Relaxed structures: P6/mmm YSi2(11-20) on P4/mmm TiAlN2(001) [rock salt (100)]

3 cells of YSi2(11-20) on 10 of TiAlN2(001), with [1-10-1] along [1-10]; the film is strained by +2.6% and −0.8% in the plane and −0.8% along its normal. The learned potential PET-MAD placed the film on the substrate, for up to three pairs of terminations. DFT then relaxed up to 6 Å on each side of the interface, with the rest of the substrate held and the rest of the film rigid, and the same atoms of each slab alone.

The interface (30 Al, 60 N, 36 Si, 30 Ti and 18 Y atoms), relaxed in r2SCAN+rVV10:
174
Lattice="-5.8468 5.8468 0 -8.7701 -5.8468 0 0 0 38.4" pbc="T T F"
N -7.313 -4.385 7.588
N -10.236 -1.461 7.588
N -7.313 -1.461 7.588
N -4.39 -1.461 7.588
N -10.237 1.462 7.588
N -7.313 1.462 7.588
N -4.39 1.462 7.588
N -1.466 1.462 7.588
N -7.313 4.385 7.588
N -4.39 4.385 7.588
Al -8.771 -5.844 7.674
Al -11.694 -2.921 7.674
Al -8.771 -2.921 7.674
Al -5.847 -2.921 7.674
Al -11.694 0.002 7.674
Al -8.771 0.002 7.674
Al -5.847 0.002 7.674
Al -2.924 0.002 7.674
Al -8.771 2.926 7.674
Al -5.847 2.926 7.674
Ti -7.309 -4.385 9.746
Ti -10.232 -1.462 9.746
Ti -7.309 -1.462 9.746
Ti -4.386 -1.462 9.746
Ti -10.232 1.462 9.746
Ti -7.309 1.462 9.746
Ti -4.386 1.462 9.746
Ti -1.462 1.462 9.746
Ti -7.309 4.385 9.746
Ti -4.386 4.385 9.746
N -8.771 -2.924 9.752
N -5.847 -2.924 9.752
N -11.694 0 9.752
N -8.771 0 9.752
N -5.847 0 9.752
N -2.924 0 9.752
N -0.001 0 9.752
N -8.771 2.923 9.752
N -5.847 2.923 9.752
N -2.924 2.923 9.752
N -7.308 -4.385 11.83
Al -8.77 -2.923 11.83
Al -5.847 -2.923 11.83
N -10.232 -1.462 11.83
N -7.308 -1.462 11.83
N -4.385 -1.462 11.83
Al -11.694 0 11.83
Al -8.77 0 11.83
Al -5.847 0 11.83
Al -2.923 0 11.83
Al 0 0 11.83
N -10.232 1.462 11.83
N -7.308 1.462 11.83
N -4.385 1.462 11.83
N -1.462 1.462 11.83
Al -8.77 2.923 11.83
Al -5.847 2.923 11.83
Al -2.923 2.923 11.83
N -7.308 4.385 11.83
N -4.385 4.385 11.83
Ti -7.313 -4.394 13.94
N -8.774 -2.931 13.912
N -5.848 -2.926 13.907
Ti -13.145 -1.467 13.946
Ti -10.24 -1.474 13.942
Ti -7.313 -1.464 13.934
Ti -4.382 -1.448 13.931
N -11.696 -0.007 13.904
N -8.768 -0.005 13.907
N -5.843 0.006 13.912
N -2.921 0.008 13.9
N -0.001 0.001 13.915
Ti -10.233 1.448 13.93
Ti -7.294 1.463 13.928
Ti -4.375 1.477 13.947
Ti -1.477 1.469 13.944
N -8.764 2.928 13.909
N -5.844 2.933 13.908
N -2.924 2.925 13.884
Ti -7.3 4.399 13.929
N -7.312 -4.413 16.021
Al -5.89 -2.931 15.991
N -13.119 -1.468 16.044
N -10.251 -1.483 16.035
N -7.321 -1.478 15.993
N -4.377 -1.442 15.98
Al -8.741 -0.028 16.027
Al -5.853 0.031 16.046
N -10.228 1.441 15.961
N -7.283 1.473 16.001
N -4.37 1.491 16.04
N -1.5 1.478 16.038
Al -8.709 2.942 15.992
N -7.309 4.411 16.012
Al -8.794 -2.937 16.086
Al -11.7 -0.03 16.076
Al -2.917 0.022 16.096
Al -0.014 -0.005 16.08
Al -5.841 2.95 16.095
Al -2.927 2.927 16.165
N -5.844 -2.946 17.905
N -8.761 2.934 17.896
N -8.769 -2.963 18.035
N -8.728 0.01 17.952
N -5.857 -0.023 17.995
N -0.011 0.007 18.001
Ti -10.203 1.436 18.006
N -5.862 2.977 18.03
Ti -4.444 -1.493 18.057
N -11.64 0.033 18.105
N -2.982 -0.005 18.08
Ti -7.314 -1.475 18.24
Ti -7.307 -4.362 18.259
N -11.699 -2.908 18.264
Ti -10.166 -1.453 18.303
Ti -13.162 -1.404 18.288
Ti -1.473 1.431 18.29
Ti -7.271 1.459 18.267
Ti -4.44 1.484 18.305
Ti -7.325 4.413 18.394
Si -8.799 2.779 19.829
Si -6.754 -2.207 20.702
Si -9.066 -1.482 20.7
Si -13.519 -0.291 20.696
Si -1.228 0.415 20.714
Si -5.671 1.748 20.719
Y -11.734 -2.857 20.887
Y -3.992 -0.713 21.015
Y -10.885 0.978 20.987
Si -9.131 2.708 22.576
Si -5.599 -2.485 22.723
Y -7.399 0.119 22.746
Y -6.437 4 22.733
Y -8.368 -3.786 22.751
Si -10.173 -1.196 22.767
Si -12.465 -0.635 22.762
Si -2.334 0.801 22.762
Si -4.642 1.441 22.792
Si -6.784 -2.134 24.709
Si -9.031 -1.512 24.744
Si -13.638 -0.209 24.71
Y -10.851 1.086 24.738
Si -5.87 1.785 24.732
Si -8.125 2.427 24.696
Y -4.012 -0.837 24.763
Si -1.238 0.444 24.755
Y -3.05 3.048 24.788
Y -8.431 -3.761 26.699
Si -5.652 -2.47 26.706
Si -10.232 -1.156 26.709
Si -12.473 -0.521 26.706
Y -7.456 0.137 26.699
Si -2.437 0.793 26.709
Si -4.678 1.428 26.706
Si -9.258 2.741 26.709
Y -6.482 4.034 26.699
Si -6.779 -2.14 28.711
Si -9.103 -1.484 28.713
Si -13.6 -0.191 28.711
Si -1.307 0.465 28.713
Si -5.805 1.758 28.711
Si -8.129 2.414 28.713
Y -4.046 -0.839 28.75
Y -10.867 1.11 28.75
Y -3.072 3.059 28.75
Y -8.432 -3.76 30.513
Y -7.458 0.138 30.513
Y -6.483 4.036 30.513
Si -5.719 -2.451 30.786
Si -10.172 -1.177 30.784
Si -12.54 -0.502 30.786
Si -2.377 0.772 30.784
Si -4.745 1.447 30.786
Si -9.198 2.721 30.784

The strained slab of P6/mmm YSi2(11-20) alone (36 Si and 18 Y atoms), relaxed in r2SCAN+rVV10:
54
Lattice="-5.8468 5.8468 0 -8.7701 -5.8468 0 0 0 24" pbc="T T F"
Si -6.7 -2.097 6.957
Si -9.067 -1.475 6.957
Si -13.521 -0.147 6.957
Si -1.272 0.474 6.957
Si -5.726 1.802 6.957
Si -8.093 2.423 6.957
Y -11.781 -2.76 7.187
Y -3.986 -0.811 7.187
Y -10.806 1.138 7.187
Y -8.371 -3.735 9.014
Si -5.625 -2.447 9.014
Si -10.142 -1.125 9.015
Si -12.446 -0.498 9.014
Y -7.396 0.163 9.013
Si -2.347 0.825 9.015
Si -4.65 1.451 9.014
Si -9.168 2.774 9.015
Y -6.422 4.061 9.014
Y -11.78 -2.761 11.039
Si -6.756 -2.098 11.014
Si -9.009 -1.475 11.014
Y -3.985 -0.812 11.039
Si -13.577 -0.149 11.014
Si -1.214 0.474 11.014
Y -10.806 1.137 11.039
Si -5.782 1.8 11.014
Si -8.035 2.423 11.014
Y -8.37 -3.736 12.984
Si -5.591 -2.444 12.991
Si -10.171 -1.131 12.993
Si -12.412 -0.496 12.991
Y -7.395 0.162 12.984
Si -2.375 0.818 12.993
Si -4.617 1.453 12.991
Si -9.196 2.767 12.993
Y -6.421 4.06 12.984
Y -11.78 -2.762 15.035
Si -6.718 -2.114 14.996
Si -9.042 -1.459 14.998
Y -3.985 -0.813 15.035
Si -13.539 -0.165 14.996
Si -1.246 0.49 14.998
Y -10.806 1.135 15.035
Si -5.743 1.784 14.996
Si -8.067 2.439 14.998
Y -8.371 -3.734 16.798
Y -7.397 0.164 16.798
Y -6.422 4.062 16.798
Si -5.658 -2.425 17.071
Si -10.111 -1.152 17.069
Si -12.479 -0.476 17.071
Si -2.315 0.797 17.069
Si -4.683 1.473 17.071
Si -9.136 2.746 17.069

The interface (30 Al, 60 N, 36 Si, 30 Ti and 18 Y atoms), relaxed in r2SCAN+rVV10:
174
Lattice="-5.8468 5.8468 0 -8.7701 -5.8468 0 0 0 38.4" pbc="T T F"
Ti -7.313 -4.386 7.713
N -8.775 -2.924 7.663
N -5.852 -2.924 7.663
Ti -10.237 -1.463 7.713
Ti -7.313 -1.463 7.713
Ti -4.39 -1.463 7.713
N -11.699 -0.001 7.663
N -8.775 -0.001 7.663
N -5.852 -0.001 7.663
N -2.929 -0.001 7.663
N -0.005 -0.001 7.663
Ti -10.237 1.46 7.713
Ti -7.314 1.46 7.713
Ti -4.39 1.46 7.713
Ti -1.467 1.46 7.713
N -8.775 2.923 7.663
N -5.852 2.923 7.663
N -2.929 2.923 7.663
Ti -7.313 4.384 7.713
Ti -4.39 4.384 7.713
N -7.31 -4.385 9.72
Al -8.77 -2.923 9.72
Al -5.846 -2.923 9.72
N -10.233 -1.462 9.72
N -7.31 -1.462 9.72
N -4.386 -1.462 9.72
Al -11.693 0 9.72
Al -8.77 0 9.72
Al -5.846 0 9.72
Al -2.923 0 9.72
Al 0 0 9.72
N -10.233 1.462 9.72
N -7.31 1.462 9.72
N -4.386 1.462 9.72
N -1.463 1.462 9.72
Al -8.77 2.923 9.72
Al -5.846 2.923 9.72
Al -2.923 2.923 9.72
N -7.31 4.385 9.72
N -4.386 4.385 9.72
Ti -7.308 -4.385 11.8
N -8.77 -2.923 11.8
N -5.847 -2.923 11.8
Ti -10.232 -1.462 11.8
Ti -7.308 -1.462 11.8
Ti -4.385 -1.462 11.8
N -11.694 0 11.8
N -8.77 0 11.8
N -5.847 0 11.8
N -2.923 0 11.8
N 0 0 11.8
Ti -10.232 1.462 11.8
Ti -7.308 1.462 11.8
Ti -4.385 1.462 11.8
Ti -1.462 1.462 11.8
N -8.77 2.923 11.8
N -5.847 2.923 11.8
N -2.923 2.923 11.8
Ti -7.308 4.385 11.8
Ti -4.385 4.385 11.8
N -10.227 -4.383 13.877
N -7.305 -4.38 13.902
Al -11.7 -2.904 13.902
Al -8.771 -2.915 13.92
Al -5.846 -2.932 13.92
N -13.162 -1.451 13.905
N -10.232 -1.457 13.891
N -7.311 -1.467 13.9
N -4.388 -1.464 13.877
Al -14.607 0.002 13.923
Al -11.688 0.005 13.918
Al -8.777 -0.005 13.918
Al -5.856 -0.001 13.922
Al -2.923 0 13.9
N -10.232 1.457 13.892
N -7.302 1.452 13.904
N -4.397 1.464 13.882
Al -8.764 2.904 13.903
Al -5.847 2.924 13.915
N -7.297 4.382 13.883
N -2.923 0 15.93
N -8.753 2.907 15.924
N -2.94 2.94 15.921
N -8.77 -5.831 15.984
Ti -10.261 -4.352 15.986
Ti -7.285 -4.391 16.047
N -8.779 -2.921 15.988
N -5.838 -2.926 15.99
Ti -7.329 -1.456 16.045
Ti -4.355 -1.497 15.987
N -11.695 0.013 15.99
N -8.769 -0.013 15.987
N -5.846 -0.015 15.981
Ti -4.381 1.481 16.013
N -5.846 2.924 16.013
Ti -7.311 4.366 16.015
Ti -13.135 -1.455 16.058
Ti -10.265 -1.442 16.065
Ti -10.201 1.444 16.069
Ti -7.328 1.455 16.056
N -4.321 -1.456 18.018
Al -2.922 0.001 18.016
N -4.378 1.41 18.037
N -1.523 1.459 18.017
N -7.313 4.437 18.044
N -7.319 -4.331 18.139
Al -8.839 -2.923 18.108
Al -5.776 -2.918 18.127
N -10.278 -1.496 18.105
N -7.302 -1.508 18.122
Al -5.785 -0.06 18.081
Al -0.062 0.063 18.087
N -10.185 1.492 18.107
Al -5.844 2.921 18.138
N -7.232 1.42 18.212
N -4.461 4.425 18.214
Al -8.748 -0.025 18.35
Al -11.715 0.024 18.356
Al -8.732 2.918 18.39
Al -2.957 2.926 18.392
Si -9.817 -4.446 20.62
Si -4.832 -1.435 20.585
Si -3.399 2.207 20.807
Si -8.336 3.597 20.814
Y -7.309 -2.971 20.931
Si -9.105 -0.328 20.852
Si -11.361 0.262 20.861
Y -6.489 1.134 20.86
Y -5.231 4.678 20.867
Y -2.936 -0.022 22.701
Si -8.915 -4.633 22.783
Si -5.715 -1.278 22.767
Si -7.954 -0.64 22.806
Si -12.521 0.574 22.812
Si -4.704 2.538 22.754
Si -7.013 3.265 22.75
Y -10.695 -1.982 22.856
Y -9.777 1.916 22.867
Si -10.091 -4.286 24.764
Y -7.315 -2.954 24.78
Si -4.546 -1.614 24.759
Si -9.113 -0.331 24.78
Si -11.362 0.269 24.784
Y -6.335 0.975 24.8
Si -3.563 2.228 24.764
Si -8.148 3.566 24.763
Y -5.373 4.816 24.804
Si -8.923 -4.584 26.744
Y -10.727 -1.977 26.737
Si -5.707 -1.321 26.747
Si -7.948 -0.686 26.744
Y -2.931 -0.028 26.737
Si -12.528 0.628 26.747
Y -9.753 1.921 26.737
Si -4.733 2.577 26.747
Si -6.974 3.212 26.744
Si -10.05 -4.254 28.749
Si -9.075 -0.356 28.749
Si -8.101 3.542 28.749
Y -7.317 -2.953 28.788
Si -4.578 -1.649 28.751
Si -11.399 0.3 28.751
Y -6.342 0.945 28.788
Si -3.604 2.249 28.751
Y -5.368 4.843 28.788
Y -10.729 -1.976 30.551
Y -2.933 -0.027 30.551
Y -9.754 1.922 30.551
Si -8.99 -4.565 30.824
Si -5.647 -1.342 30.822
Si -8.015 -0.667 30.824
Si -12.468 0.607 30.822
Si -4.673 2.556 30.822
Si -7.041 3.231 30.824
